Relaxed structures: BaVF6

In BaVF6, every Ba atom was replaced by Zn or Sr. Each began in the structure of BaVF6, and the atoms and the lattice relaxed within its symmetry.

BaVF6 (R-3m), spin-polarized, relaxed in r2SCAN-L (VASP):
{"group": "R-3m", "cell": {"a": 7.383, "c": 7.094}, "sites": [["Ba", "3a", 0, 0, 0], ["F", "18h", 0.0987, 0.5494, 0.3202], ["V", "3b", 0, 0, 0.5]]}

BaVF6 (R-3m), spin-polarized, relaxed in revPBE0 (our DFT code):
{"group": "R-3m", "cell": {"a": 7.547, "c": 7.258}, "sites": [["Ba", "3a", 0, 0, 0], ["F", "18h", 0.1051, 0.5526, 0.3161], ["V", "3b", 0, 0, 0.5]]}

BaVF6 (R-3m), spin-polarized, relaxed in AM05 (SIESTA):
{"group": "R-3m", "cell": {"a": 7.416, "c": 7.137}, "sites": [["Ba", "3a", 0, 0, 0], ["F", "18h", 0.1026, 0.5513, 0.3215], ["V", "3b", 0, 0, 0.5]]}

ZnVF6 (R-3m), spin-polarized, unstable to distortion according to a learned potential, relaxed in PBEsol (our DFT code):
{"group": "R-3m", "cell": {"a": 6.613, "c": 6.875}, "sites": [["F", "18h", 0.0772, 0.5386, 0.3252], ["V", "3b", 0, 0, 0.5], ["Zn", "3a", 0, 0, 0]]}

ZnVF6 (R-3m), spin-polarized, unstable to distortion according to a learned potential, relaxed in r2SCAN-L (VASP):
{"group": "R-3m", "cell": {"a": 6.604, "c": 6.85}, "sites": [["F", "18h", 0.074, 0.537, 0.3261], ["V", "3b", 0, 0, 0.5], ["Zn", "3a", 0, 0, 0]]}

SrVF6 (R-3m), spin-polarized, relaxed in r2SCAN (our DFT code):
{"group": "R-3m", "cell": {"a": 7.15, "c": 6.858}, "sites": [["F", "18h", 0.094, 0.547, 0.3257], ["Sr", "3a", 0, 0, 0], ["V", "3b", 0, 0, 0.5]]}

SrVF6 (R-3m), spin-polarized, relaxed in r2SCAN-L (VASP):
{"group": "R-3m", "cell": {"a": 7.143, "c": 6.866}, "sites": [["F", "18h", 0.0925, 0.5462, 0.3263], ["Sr", "3a", 0, 0, 0], ["V", "3b", 0, 0, 0.5]]}

SrVF6 (R-3m), spin-polarized, relaxed in revPBE0 (our DFT code):
{"group": "R-3m", "cell": {"a": 7.305, "c": 7.001}, "sites": [["F", "18h", 0.0991, 0.5496, 0.3226], ["Sr", "3a", 0, 0, 0], ["V", "3b", 0, 0, 0.5]]}

SrVF6 (R-3m), spin-polarized, relaxed in AM05 (SIESTA):
{"group": "R-3m", "cell": {"a": 7.192, "c": 6.891}, "sites": [["F", "18h", 0.0966, 0.5483, 0.3277], ["Sr", "3a", 0, 0, 0], ["V", "3b", 0, 0, 0.5]]}

SrVF6 (R-3m), held on the lattice of BaVF6, spin-polarized, relaxed in r2SCAN (our DFT code):
{"group": "R-3m", "cell": {"a": 7.401, "c": 7.109}, "sites": [["F", "18h", 0.1002, 0.5501, 0.3212], ["Sr", "3a", 0, 0, 0], ["V", "3b", 0, 0, 0.5]]}

SrVF6 (R-3m), held on the lattice of BaVF6, spin-polarized, relaxed in PBEsol (our DFT code):
{"group": "R-3m", "cell": {"a": 7.364, "c": 7.085}, "sites": [["F", "18h", 0.101, 0.5505, 0.3234], ["Sr", "3a", 0, 0, 0], ["V", "3b", 0, 0, 0.5]]}

SrVF6 (R-3m), held on the lattice of BaVF6, spin-polarized, relaxed in r2SCAN-L (VASP):
{"group": "R-3m", "cell": {"a": 7.383, "c": 7.095}, "sites": [["F", "18h", 0.0985, 0.5493, 0.3222], ["Sr", "3a", 0, 0, 0], ["V", "3b", 0, 0, 0.5]]}
